Relaxed structures from a DFT study of Al on Zr's site in a stack of monoclinic ZrO2(010) between TiN(001) electrodes

They can include metastable forms and reference structures, such as a clean host or a free molecule. Learned potentials proposed many of the starting structures, and made any amorphous part.

A periodic cell (AlN60O112Ti60Zr55, net moment 0.7 μB), relaxed in HSE06:
288
Lattice="10.6607 0 0 3.6445 10.1684 0 0.1102 0.0105 29.9772" pbc="T T T"
Ti 5.568 2.367 0.034
Ti 1.367 3.212 0.035
Ti 10.257 5.673 0.046
N 8.214 6.068 0.028
Ti 3.16 0.598 0.13
Ti 9.607 1.443 0.064
N 7.583 1.865 0.099
Ti 7.901 3.982 0.14
N 5.858 4.389 0.065
Ti 3.792 4.818 0.073
N 12.345 5.211 0.087
Ti 6.161 6.463 0.062
Ti 12.629 7.231 0.116
N 10.598 7.752 0.09
Ti 8.542 8.093 0.095
N 6.451 8.618 0.093
Ti 4.478 8.919 0.066
Ti 10.844 9.939 0.124
Ti 5.217 0.143 2.119
N 3.133 0.573 2.114
Ti 1.054 0.975 2.109
N 9.653 1.413 2.115
N 5.516 2.273 2.116
Ti 3.441 2.712 2.135
N 1.383 3.098 2.101
Ti 9.982 3.502 2.059
N 7.916 3.958 2.132
N 3.761 4.807 2.127
N 10.283 5.639 2.129
N 6.153 6.491 2.122
N 12.67 7.339 2.14
N 8.537 8.195 2.135
N 4.39 9.033 2.1
Ti 12.964 9.488 2.06
Ti 7.593 1.845 2.182
Ti 5.839 4.378 2.165
Ti 12.342 5.219 2.165
Ti 8.218 6.088 2.183
Ti 4.087 6.91 2.164
Ti 10.605 7.747 2.163
Ti 6.47 8.609 2.156
N 10.917 9.882 2.16
N 5.199 0.148 4.22
Ti 3.119 0.577 4.171
N 1.067 0.986 4.201
Ti 9.674 1.408 4.209
N 7.59 1.837 4.239
Ti 5.512 2.275 4.246
N 3.449 2.686 4.21
Ti 1.364 3.111 4.247
N 9.978 3.525 4.238
Ti 7.929 3.941 4.234
N 5.837 4.375 4.239
Ti 3.757 4.795 4.225
N 12.358 5.219 4.248
N 8.221 6.068 4.243
Ti 6.148 6.478 4.238
N 4.085 6.915 4.223
Ti 12.666 7.355 4.225
Ti 8.546 8.19 4.231
N 6.466 8.617 4.223
Ti 4.365 9.052 4.227
N 12.988 9.461 4.231
Ti 10.3 5.618 4.267
N 10.603 7.764 4.257
Ti 10.954 9.883 4.25
Ti 5.199 0.147 6.293
N 3.133 0.56 6.319
Ti 1.062 0.997 6.286
N 9.657 1.408 6.338
Ti 7.58 1.804 6.3
Ti 3.46 2.648 6.277
N 1.384 3.104 6.332
N 7.907 3.939 6.319
N 3.777 4.799 6.306
N 10.294 5.646 6.338
Ti 8.24 6.067 6.297
N 6.158 6.504 6.314
Ti 4.08 6.941 6.266
N 12.674 7.344 6.33
N 8.533 8.191 6.333
Ti 6.482 8.611 6.303
N 4.399 9.047 6.317
N 10.914 9.879 6.335
N 5.524 2.252 6.351
Ti 9.964 3.54 6.427
Ti 5.852 4.389 6.35
Ti 12.369 5.237 6.367
Ti 10.587 7.762 6.373
Ti 12.983 9.447 6.407
Ti 3.831 4.817 8.332
N 4.092 6.935 8.34
N 5.192 0.137 8.389
Ti 3.155 0.576 8.442
N 1.06 1.018 8.379
Ti 9.64 1.398 8.384
N 7.574 1.798 8.441
Ti 5.474 2.2 8.411
N 3.457 2.669 8.371
Ti 1.478 3.011 8.357
Ti 7.868 3.906 8.362
Ti 10.215 5.631 8.373
N 8.239 6.048 8.369
Ti 6.16 6.526 8.36
Ti 12.778 7.388 8.373
Ti 8.452 8.239 8.37
Ti 4.468 9.035 8.359
Ti 10.863 9.936 8.363
N 5.849 4.377 8.47
N 12.395 5.245 8.496
N 10.58 7.761 8.508
N 6.466 8.617 8.494
N 9.969 3.517 8.574
N 13.023 9.473 8.566
O 2.962 0.453 10.392
O 1.38 3.216 10.45
O 3.874 4.808 10.384
O 6.205 6.526 10.392
O 4.455 9.013 10.435
O 7.841 3.718 10.529
O 8.416 8.194 10.537
O 11.024 9.753 10.463
O 9.446 1.44 10.636
O 5.624 2.382 10.589
O 12.582 7.436 10.612
Zr 9.836 3.574 10.749
Zr 5.871 4.551 10.687
Zr 2.015 5.322 10.684
O 10.469 5.59 10.652
Zr 10.331 7.746 10.678
Zr 13.23 9.473 10.823
Zr 6.403 8.49 11.004
Zr 7.21 1.485 11.304
Zr 1.832 1.519 11.608
O 10.855 3.039 12.63
O 0.524 0.384 12.677
O 5.511 4.705 12.731
O 6.799 9.812 12.749
O 12.306 9.937 12.726
O 6.043 0.526 12.805
O 2.459 5.285 12.754
O 5.382 7.578 12.768
O 10.531 7.643 12.764
O 8.313 5.183 12.913
O 2.879 2.379 13.03
O 8.023 2.439 12.994
Zr 9.736 1.427 13.709
Zr 4.203 6.08 13.721
Zr 4.442 1.183 13.819
Zr 9.46 6.327 13.966
Zr 1.508 3.866 14.133
Zr 6.983 4.091 14.098
Zr 10.877 9.29 14.113
Zr 5.553 9.067 14.212
O 5.016 2.86 14.759
O 3.861 7.893 14.783
O 9.143 8.109 14.814
O 10.906 5.371 15.017
O 10.357 2.831 15.084
O 2.907 5.209 15.223
O 5.52 5.351 15.221
O 3.393 0.262 15.3
O 8.716 0.341 15.292
O 0.743 0.212 15.355
O 6.047 0.295 15.414
O 8.165 5.362 15.411
O 11.868 8.027 15.539
O 2.282 2.819 15.629
O 6.555 7.968 15.629
O 7.551 2.889 15.691
Zr 4.051 3.841 16.3
Zr 13.632 9.051 16.258
Zr 8.295 9.093 16.4
Zr 9.252 3.813 16.451
Zr 2.015 1.147 16.842
Zr 6.63 6.25 16.79
Zr 11.952 6.325 16.753
Zr 7.378 1.1 16.916
O 2.971 7.346 17.408
O 3.824 2.192 17.512
O 8.291 7.348 17.474
O 9.09 2.174 17.603
O 10.514 4.925 17.713
O 5.172 4.866 17.791
O 4.208 9.935 17.849
O 2.5 4.889 17.882
O 9.577 9.901 17.9
O 6.908 9.958 17.949
O 7.843 4.86 17.965
O 1.087 2.264 18.217
O 6.432 2.28 18.244
O 5.628 7.312 18.232
O 10.97 7.376 18.189
O 12.138 9.936 18.196
Zr 3.909 6.243 18.881
Zr 9.286 6.255 18.907
Zr 4.804 1.162 19.016
Zr 10.049 1.114 19.06
Al 10.859 8.921 19.291
Zr 6.539 3.997 19.409
Zr 11.889 3.985 19.35
Zr 5.703 9.022 19.378
O 9.35 7.973 20.04
O 4.839 2.906 20.12
O 10.158 2.938 20.069
O 3.983 7.956 20.062
O 6.335 0.184 20.438
O 2.634 5.419 20.411
O 10.658 5.397 20.387
O 0.938 0.252 20.457
O 5.303 5.385 20.481
O 7.981 5.402 20.452
O 3.602 0.283 20.554
O 11.905 8.135 20.724
O 9.038 0.495 20.803
O 2.186 2.904 20.773
O 7.468 2.909 20.843
O 6.71 8.002 20.816
Zr 3.84 4.027 21.503
Zr 9.192 3.97 21.499
Zr 8.475 9.018 21.487
Zr 13.697 9.03 21.456
Zr 11.843 6.395 21.882
Zr 2.128 1.192 22.003
Zr 7.444 1.218 22.033
Zr 6.584 6.312 21.974
O 3.758 2.388 22.705
O 2.781 7.454 22.711
O 9.077 2.393 22.785
O 8.244 7.403 22.803
O 10.466 4.919 22.892
O 2.45 4.934 23.039
O 5.118 4.913 23.044
O 4.209 10.005 22.975
O 9.533 10.107 22.98
O 7.747 4.912 23.077
O 1.029 2.341 23.287
O 5.427 7.424 23.258
O 3.207 0.043 23.433
O 10.813 7.397 23.395
O 6.423 2.397 23.498
O 8.455 0.059 23.625
Zr 10.149 1.274 24.135
Zr 9.241 6.039 24.088
Zr 3.81 6.285 24.107
Zr 4.784 1.419 24.182
Zr 5.483 9.026 24.533
Zr 12.025 3.925 24.555
Zr 6.332 4.24 24.643
Zr 10.629 9.078 24.551
O 10.609 5.051 25.535
O 4.037 7.824 25.491
O 5.656 0.105 25.62
O 0.86 0.333 25.602
O 10.242 2.671 25.56
O 2.641 2.833 25.563
O 5.144 2.875 25.604
O 7.865 5.335 25.612
O 5.103 5.542 25.593
O 2.346 5.769 25.556
O 9.627 7.424 25.653
O 6.87 8.366 25.774
O 11.937 8.669 26.016
Zr 11.477 6.661 26.546
Zr 7.76 7.062 26.842
Zr 3.756 3.004 27.287
Zr 4.284 6.738 27.262
Zr 10.199 3.621 27.423
Zr 1.286 0.823 27.58
Zr 5.401 0.177 27.721
O 3.316 0.863 27.71
Zr 12.864 9.436 27.818
O 9.906 1.302 27.879
O 1.473 2.959 27.926
O 5.515 2.204 28.04
O 3.837 4.863 27.972
O 10.43 5.605 27.962
O 6.167 6.604 27.971
O 12.924 7.291 27.951
O 4.357 9.024 27.955
O 8.649 8.346 28.059
O 10.987 10.043 28.062
N 1.201 0.943 29.904
N 10.074 3.541 29.853
N 13.058 9.453 29.943
N 5.285 0.176 29.974
N 3.553 2.728 29.965
N 4.196 6.919 29.963
